Relaxed crystal structures

RbAgCuVS4 (Ama2), relaxed in r2SCAN:
{"group": "Ama2", "cell": {"a": 7.458, "b": 18.297, "c": 5.836}, "sites": [["Rb", "4b", 0.25, 0.3131, 0.745], ["V", "4b", 0.25, 0.1075, 0.0175], ["Ag", "4b", 0.25, 0.1053, 0.5178], ["Cu", "4a", 0, 0, 0.0003], ["S", "4b", 0.25, 0.0049, 0.2242], ["S", "4b", 0.25, 0.2053, 0.2241], ["S", "8c", 0.0046, 0.1081, 0.8111]]}

Rb2Pt2CuAg (Pmmn), relaxed in r2SCAN:
{"group": "Pmmn", "origin": 2, "cell": {"a": 10.308, "b": 4.283, "c": 7.537}, "sites": [["Rb", "4f", 0.0009, 0.25, 0.7471], ["Ag", "2a", 0.25, 0.25, 0.0892], ["Pt", "2a", 0.25, 0.25, 0.4328], ["Cu", "2b", 0.25, 0.75, 0.5763], ["Pt", "2b", 0.25, 0.75, 0.8948]]}

Rb2Pt2CuAg (C2/m), relaxed in r2SCAN:
{"group": "C2/m", "cell": {"a": 8.659, "b": 6.394, "c": 6.059, "beta": 87.82}, "sites": [["Ag", "2a", 0, 0, 0], ["Cu", "2c", 0, 0, 0.5], ["Pt", "4i", 0.227, 0, 0.2655], ["Rb", "4i", 0.6323, 0, 0.25]]}

Sc3PtCuAgSn2Sb (P3m1), relaxed in r2SCAN:
{"group": "P3m1", "cell": {"a": 4.49, "c": 10.982}, "sites": [["Cu", "1a", 0, 0, 0.005], ["Pt", "1c", "2/3", "1/3", 0.3315], ["Ag", "1b", "1/3", "2/3", 0.6723], ["Sb", "1a", 0, 0, 0.247], ["Sn", "1c", "2/3", "1/3", 0.5841], ["Sn", "1b", "1/3", "2/3", 0.9277], ["Sc", "1a", 0, 0, 0.7596], ["Sc", "1c", "2/3", "1/3", 0.0834], ["Sc", "1b", "1/3", "2/3", 0.4158]]}

Sc10Pt4Cu3Ag3Sn6Sb4 (P2), relaxed in r2SCAN:
{"group": "P2", "cell": {"a": 10.07, "b": 6.346, "c": 10.03, "beta": 89.85}, "sites": [["Cu", "1a", 0, 0, 0], ["Cu", "2e", 0.0972, 0.4997, 0.7004], ["Ag", "1d", 0.5, 0.4988, 0.5], ["Ag", "2e", 0.602, -0.0025, 0.2018], ["Pt", "2e", 0.1956, -0.0017, 0.398], ["Pt", "2e", 0.7039, 0.4967, 0.9029], ["Sb", "2e", 0.0942, 0.2481, 0.1973], ["Sb", "1c", 0.5, 0.2491, 0], ["Sb", "1b", 0, 0.7369, 0.5], ["Sn", "2e", 0.2926, 0.2544, 0.6004], ["Sn", "2e", 0.6032, 0.7474, 0.7019], ["Sn", "2e", 0.8078, 0.7493, 0.1023], ["Sc", "2e", 0.102, 0.7481, 0.1963], ["Sc", "1c", 0.5, 0.7364, 0], ["Sc", "1b", 0, 0.2468, 0.5], ["Sc", "2e", 0.2931, 0.7501, 0.5963], ["Sc", "2e", 0.6084, 0.2474, 0.7005], ["Sc", "2e", 0.8051, 0.2545, 0.102]]}

Sc2CuAgSn2 (P-4m2), relaxed in r2SCAN:
{"group": "P-4m2", "cell": {"a": 4.464, "c": 6.405}, "sites": [["Cu", "1a", 0, 0, 0], ["Ag", "1c", 0.5, 0.5, 0.5], ["Sn", "2g", 0, 0.5, 0.2393], ["Sc", "2g", 0, 0.5, 0.762]]}

RbAgCuVTe4 (Ama2), relaxed in r2SCAN:
{"group": "Ama2", "cell": {"a": 8.185, "b": 20.307, "c": 6.294}, "sites": [["Rb", "4b", 0.25, 0.3084, 0.745], ["V", "4b", 0.25, 0.104, 0.0212], ["Ag", "4b", 0.25, 0.107, 0.5212], ["Cu", "4a", 0, 0, 0.0108], ["Te", "4b", 0.25, -0.0004, 0.2546], ["Te", "4b", 0.25, 0.2093, 0.2346], ["Te", "8c", -0.0091, 0.1071, 0.7993]]}

Y4Ir2CuAg (P4/mmm), relaxed in r2SCAN:
{"group": "P4/mmm", "cell": {"a": 4.901, "c": 6.95}, "sites": [["Ag", "1a", 0, 0, 0], ["Cu", "1d", 0.5, 0.5, 0.5], ["Ir", "1b", 0, 0, 0.5], ["Ir", "1c", 0.5, 0.5, 0], ["Y", "4i", 0, 0.5, 0.2552]]}

AgCuIn2Se4 (I-4), relaxed in r2SCAN:
{"group": "I-4", "cell": {"a": 5.943, "c": 11.89}, "sites": [["Ag", "2a", 0, 0, 0], ["In", "2b", 0, 0, 0.5], ["Cu", "2c", 0, 0.5, 0.25], ["In", "2d", 0, 0.5, 0.75], ["Se", "8g", 0.2382, 0.2663, 0.1322]]}

Rb2Ag2Cu2TiWS8 (Pma2), relaxed in r2SCAN:
{"group": "Pma2", "cell": {"a": 7.605, "b": 18.906, "c": 5.741}, "sites": [["Rb", "2c", 0.25, 0.3455, 0.745], ["Rb", "2c", 0.25, 0.7983, 0.182], ["W", "2c", 0.25, 0.1013, -0.0045], ["Cu", "2c", 0.25, 0.097, 0.4951], ["Cu", "2a", 0, 0, -0.018], ["S", "2c", 0.25, 0.0022, 0.2242], ["S", "2c", 0.25, 0.1914, 0.2382], ["S", "4d", 0.0151, 0.1009, 0.7569], ["Ti", "2c", 0.25, 0.6213, 0.4594], ["Ag", "2c", 0.25, 0.6096, -0.0418], ["Ag", "2b", 0, 0.5, 0.3383], ["S", "2c", 0.25, 0.5171, 0.6568], ["S", "2c", 0.25, 0.7179, 0.6888], ["S", "4d", -0.001, 0.6278, 0.2388]]}

RbAgCuTaS4 (Ama2), relaxed in r2SCAN:
{"group": "Ama2", "cell": {"a": 7.591, "b": 18.749, "c": 5.952}, "sites": [["Rb", "4b", 0.25, 0.3154, 0.745], ["Ta", "4b", 0.25, 0.1088, 0.0157], ["Ag", "4b", 0.25, 0.1035, 0.5153], ["Cu", "4a", 0, 0, -0.0027], ["S", "4b", 0.25, 0.0035, 0.2235], ["S", "4b", 0.25, 0.208, 0.2374], ["S", "8c", -0.0015, 0.1059, 0.8001]]}
